Relaxed crystal structures

CoPd2 (I41/amd), relaxed in r2SCAN:
{"group": "I4_1/amd", "origin": 2, "cell": {"a": 3.836, "c": 22.726}, "sites": [["Co", "8e", 0, 0.25, 0.2899], ["Pd", "8e", 0, 0.25, 0.1243], ["Pd", "8e", 0, 0.25, 0.7902]]}

FePd2 (I41/amd), relaxed in r2SCAN:
{"group": "I4_1/amd", "origin": 2, "cell": {"a": 3.838, "c": 23.097}, "sites": [["Fe", "8e", 0, 0.25, 0.2911], ["Pd", "8e", 0, 0.25, 0.1246], ["Pd", "8e", 0, 0.25, 0.7904]]}
